Relaxed point defects in Ti2InN (P63/mmc)

Each is one defect in a periodic cell, named by the atoms that it adds and removes. Nearby atoms may have rearranged, and its site needn't be the most stable one. Unless it was free, the lattice is the bulk crystal's, which may come from another functional.

One interstitial O atom (In18N18OTi36), relaxed in r2SCAN with the lattice free:
73
Lattice="4.6009 7.9689 0 4.6009 -7.9689 0 0 0 -14.1735" pbc="T T T"
N 4.602 2.653 -14.172
N 3.071 5.306 -14.172
N 6.134 5.306 -14.172
Ti 4.602 -4.378 -13.092
Ti 1.583 0.852 -13.092
Ti 7.622 0.852 -13.092
Ti 3.067 -1.778 -13.045
Ti 6.138 -1.778 -13.045
Ti 4.602 0.883 -13.045
Ti 3.068 3.536 -13.043
Ti 6.137 3.536 -13.043
Ti 4.602 6.193 -13.043
In 4.602 -6.204 -11.095
In 3.072 -3.544 -10.614
In 6.133 -3.544 -10.614
In 1.54 -0.89 -10.614
In 4.602 -0.891 -10.622
In 7.665 -0.89 -10.614
In 3.07 1.761 -10.614
In 6.135 1.761 -10.614
In 4.602 4.422 -10.616
O 4.602 -6.204 -9.068
Ti 3.073 -1.774 -8.175
Ti 6.132 -1.774 -8.175
Ti 4.602 0.876 -8.175
Ti 3.074 3.539 -8.17
Ti 6.131 3.539 -8.17
Ti 4.602 6.186 -8.17
Ti 4.602 -4.453 -8.131
Ti 1.517 0.89 -8.13
Ti 7.687 0.89 -8.13
N 1.538 -2.66 -7.047
N 4.602 -2.64 -7.036
N 3.087 -0.016 -7.036
N 6.117 -0.016 -7.036
N 4.602 2.648 -7.047
N 1.546 2.657 -7.006
N 7.658 2.657 -7.006
N 3.066 5.309 -7.047
N 4.602 7.95 -7.006
Ti 4.602 -6.204 -5.877
Ti 3.068 -3.536 -5.915
Ti 6.136 -3.536 -5.915
Ti 1.544 -0.897 -5.915
Ti 4.602 -0.891 -5.926
Ti 7.66 -0.897 -5.915
Ti 3.078 1.76 -5.915
Ti 6.126 1.76 -5.915
Ti 4.602 4.422 -5.932
In 4.602 -4.427 -3.517
In 3.069 -1.776 -3.525
In 6.136 -1.776 -3.525
In 1.54 0.877 -3.517
In 4.602 0.88 -3.525
In 7.665 0.877 -3.517
In 3.071 3.538 -3.527
In 6.133 3.538 -3.527
In 4.602 6.19 -3.527
Ti 4.602 -6.204 -1.134
Ti 3.059 -3.546 -1.135
Ti 6.146 -3.546 -1.135
Ti 1.531 -0.9 -1.135
Ti 4.602 -0.891 -1.129
Ti 7.674 -0.9 -1.135
Ti 3.075 1.773 -1.135
Ti 6.13 1.773 -1.135
Ti 4.602 4.422 -1.126
N 4.602 -2.644 -0.024
N 3.084 -0.015 -0.024
N 6.12 -0.015 -0.024
N 1.537 2.652 -0.01
N 7.667 2.652 -0.01
N 4.602 7.961 -0.01
